Relaxed crystal structures

Ba2H2ICl (P4mm), relaxed in r2SCAN+rVV10:
{"group": "P4mm", "cell": {"a": 4.485, "c": 7.948}, "sites": [["Ba", "1a", 0, 0, 0], ["Ba", "1b", 0.5, 0.5, 0.3584], ["H", "2c", 0.5, 0, 0.1921], ["I", "1a", 0, 0, 0.5565], ["Cl", "1b", 0.5, 0.5, 0.8976]]}

BaHI (P-6m2), relaxed in r2SCAN+rVV10:
{"group": "P-6m2", "cell": {"a": 4.487, "c": 5.035}, "sites": [["Ba", "1a", 0, 0, 0], ["H", "1c", "1/3", "2/3", 0], ["I", "1f", "2/3", "1/3", 0.5]]}

BaGaSnH (P3m1), relaxed in r2SCAN+rVV10:
{"group": "P3m1", "cell": {"a": 4.553, "c": 5.302}, "sites": [["Ba", "1a", 0, 0, 0], ["Ga", "1c", "2/3", "1/3", 0.5815], ["Sn", "1b", "1/3", "2/3", 0.4565], ["H", "1c", "2/3", "1/3", 0.9043]]}

BaAuH (P-6m2), relaxed in r2SCAN+rVV10:
{"group": "P-6m2", "cell": {"a": 4.395, "c": 4.534}, "sites": [["Ba", "1a", 0, 0, 0], ["H", "1c", "1/3", "2/3", 0], ["Au", "1f", "2/3", "1/3", 0.5]]}

BaAuH (P4/nmm), relaxed in r2SCAN+rVV10:
{"group": "P4/nmm", "origin": 2, "cell": {"a": 4.086, "c": 8.477}, "sites": [["Ba", "2c", 0.25, 0.25, 0.1899], ["H", "2a", 0.75, 0.25, 0], ["Au", "2b", 0.75, 0.25, 0.5]]}

BaSbH (Imm2), relaxed in r2SCAN+rVV10:
{"group": "Imm2", "cell": {"a": 4.493, "b": 17.051, "c": 4.628}, "sites": [["Ba", "4d", 0, 0.1623, 0.5], ["H", "4d", 0, 0.2482, -0.0013], ["Sb", "2a", 0, 0, 0.0014], ["Sb", "2b", 0, 0.5, 0.9125]]}

Ba2IrH5 (I4mm), relaxed in r2SCAN+rVV10:
{"group": "I4mm", "cell": {"a": 5.598, "c": 8.21}, "sites": [["Ba", "4b", 0, 0.5, 0.245], ["Ir", "2a", 0, 0, 0.0007], ["H", "2a", 0, 0, 0.2185], ["H", "8c", 0.2129, 0.2129, -0.007]]}

Ba2IrH5 (Pmn21), relaxed in r2SCAN+rVV10:
{"group": "Pmn2_1", "cell": {"a": 7.936, "b": 5.708, "c": 5.71}, "sites": [["Ba", "4b", 0.25, 0.7527, 0.995], ["Ir", "2a", 0, 0.2555, 0.0013], ["H", "2a", 0, 0.4756, 0.2211], ["H", "2a", 0, 0.4548, 0.7848], ["H", "2a", 0, 0.0373, 0.2014], ["H", "4b", 0.2123, 0.2475, 0.9921]]}

Ba2PtH4 (P-6m2), relaxed in r2SCAN+rVV10:
{"group": "P-6m2", "cell": {"a": 5.648, "c": 4.941}, "sites": [["Ba", "1a", 0, 0, 0], ["Ba", "1f", "2/3", "1/3", 0.5], ["Pt", "1c", "1/3", "2/3", 0], ["H", "3j", 0.5083, 0.4917, 0], ["H", "1b", 0, 0, 0.5]]}

Ba2PtH2S (P-6m2), relaxed in r2SCAN:
{"group": "P-6m2", "cell": {"a": 4.526, "c": 8.185}, "sites": [["Ba", "2g", 0, 0, 0.2646], ["Pt", "1c", "1/3", "2/3", 0], ["H", "2h", "1/3", "2/3", 0.2006], ["S", "1f", "2/3", "1/3", 0.5]]}

BaHAt (P-6m2), relaxed in r2SCAN+rVV10:
{"group": "P-6m2", "cell": {"a": 4.526, "c": 5.19}, "sites": [["Ba", "1a", 0, 0, 0], ["H", "1c", "1/3", "2/3", 0], ["At", "1f", "2/3", "1/3", 0.5]]}

Ba3H4I2 (P3m1), relaxed in r2SCAN+rVV10:
{"group": "P3m1", "cell": {"a": 4.487, "c": 13.057}, "sites": [["Ba", "1a", 0, 0, 0], ["Ba", "1a", 0, 0, 0.3878], ["Ba", "1b", "1/3", "2/3", 0.6148], ["H", "1b", "1/3", "2/3", 0.0003], ["H", "1b", "1/3", "2/3", 0.412], ["H", "1c", "2/3", "1/3", 0.5013], ["H", "1a", 0, 0, 0.5907], ["I", "1c", "2/3", "1/3", 0.1931], ["I", "1c", "2/3", "1/3", 0.8081]]}
